Relaxed structures from a DFT study of Ta2Si (I4/mcm)

They can include metastable forms and reference structures, such as a clean host or a free molecule. Learned potentials proposed many of the starting structures, and made any amorphous part.

A crystal (Ta2Si), relaxed in rev-vdW-DF2:
{"group": "I4/mcm", "cell": {"a": 6.164, "c": 5.075}, "sites": [["Si", "4a", 0, 0, 0.25], ["Ta", "8h", 0.163, 0.337, 0.5]]}
